Relaxed point defects in Hf6N (P-31m)

Each is one defect in a periodic cell, named by the atoms that it adds and removes. Nearby atoms may have rearranged, and its site needn't be the most stable one. Unless it was free, the lattice is the bulk crystal's, which may come from another functional.

Pt in place of one Hf atom (Hf47N8Pt), relaxed in r2SCAN:
56
Lattice="0 0 10.2446 5.5686 9.6451 0 -11.1372 0 0" pbc="T T T"
N -5.644 0 0.018
Hf -3.798 0 1.302
Hf -0.891 1.529 1.313
Hf -6.512 1.619 1.272
Hf -9.206 3.225 1.277
Hf -3.698 3.234 1.295
Hf -0.948 4.792 1.279
Hf -6.517 4.853 1.279
Hf -3.637 6.42 1.277
Hf 1.871 6.411 1.295
Hf -0.944 8.026 1.272
Hf 4.678 8.116 1.313
Pt -8.989 0 1.668
Hf -7.403 0 3.821
Hf -1.83 0 3.819
Hf -10.218 1.552 3.806
Hf -4.693 1.585 3.813
Hf -1.875 3.234 3.81
Hf -7.41 3.283 3.826
Hf -4.599 4.846 3.8
Hf 0.97 4.799 3.8
Hf -1.842 6.362 3.826
Hf 3.694 6.412 3.81
Hf -4.65 8.093 3.806
Hf 0.875 8.06 3.813
N -5.578 0 5.116
N 0 0 5.105
N -2.794 4.814 5.117
N 2.775 4.831 5.117
Hf -9.324 0 6.448
Hf -3.757 0 6.402
Hf -6.488 1.576 6.424
Hf -0.888 1.58 6.421
Hf -3.707 3.242 6.417
Hf 1.871 3.24 6.419
Hf -6.533 4.827 6.408
Hf -0.964 4.818 6.408
Hf -3.698 6.405 6.419
Hf 1.862 6.403 6.417
Hf -6.457 8.065 6.421
Hf -0.919 8.069 6.424
Hf -1.89 0 8.895
Hf -4.695 1.574 8.946
Hf -1.881 3.237 8.936
Hf -7.419 3.266 8.933
Hf -4.599 4.839 8.949
Hf 0.969 4.806 8.949
Hf -1.85 6.379 8.933
Hf 3.687 6.408 8.936
Hf 0.874 8.072 8.946
Hf -7.445 0 8.958
Hf -10.221 1.545 8.995
Hf -4.652 8.1 8.995
N -0.135 0 10.154
N -2.777 4.81 10.241
N 2.791 4.835 10.241

Pt in place of one N atom (Hf48N7Pt), relaxed in r2SCAN:
56
Lattice="0 0 10.2446 5.5686 9.6451 0 -11.1372 0 0" pbc="T T T"
N -5.537 0.004 -0.001
Pt -10.892 0.366 0.194
Hf -9.323 3.134 1.14
Hf -6.447 1.544 1.312
Hf -3.748 3.303 1.305
Hf -6.561 4.806 1.284
Hf -1.004 4.827 1.308
Hf -3.754 6.384 1.308
Hf 1.878 6.363 1.284
Hf -0.824 8.047 1.307
Hf 1.838 9.586 1.316
Hf 4.603 7.986 1.41
Hf -1.254 1.783 1.59
Hf -3.367 9.443 1.611
Hf -10.246 1.541 3.78
Hf -4.604 1.57 3.822
Hf -7.468 3.205 3.763
Hf -4.634 4.825 3.841
Hf 0.944 4.779 3.763
Hf -1.905 6.441 3.817
Hf 3.672 6.36 3.807
Hf -4.691 7.995 3.838
Hf 0.932 8.043 3.845
Hf 3.701 9.584 3.84
Hf -1.92 3.307 3.921
Hf -1.737 9.637 3.936
N -8.346 4.83 5.067
N 5.557 9.627 5.101
N -5.525 0.005 5.158
N -2.795 4.857 5.151
Hf -9.241 3.28 6.275
Hf -6.486 1.582 6.447
Hf -0.925 1.583 6.392
Hf -3.692 3.237 6.45
Hf -6.525 4.839 6.398
Hf -0.952 4.816 6.442
Hf -3.689 6.381 6.421
Hf 1.888 6.411 6.398
Hf 4.646 8.048 6.402
Hf -3.736 9.637 6.392
Hf 1.807 9.64 6.429
Hf -0.917 8.066 6.457
Hf 1.039 1.819 8.592
Hf -4.659 8.008 8.801
Hf 3.713 9.618 8.814
Hf -7.42 3.285 8.905
Hf -4.597 4.833 8.941
Hf 0.989 4.861 8.905
Hf 3.707 6.42 8.929
Hf 0.924 8.081 8.944
Hf -7.424 0.011 9.009
Hf -4.648 1.571 8.959
Hf -1.849 3.223 8.994
Hf -1.882 6.403 8.958
N -8.356 4.811 10.224
N -2.793 4.848 10.243
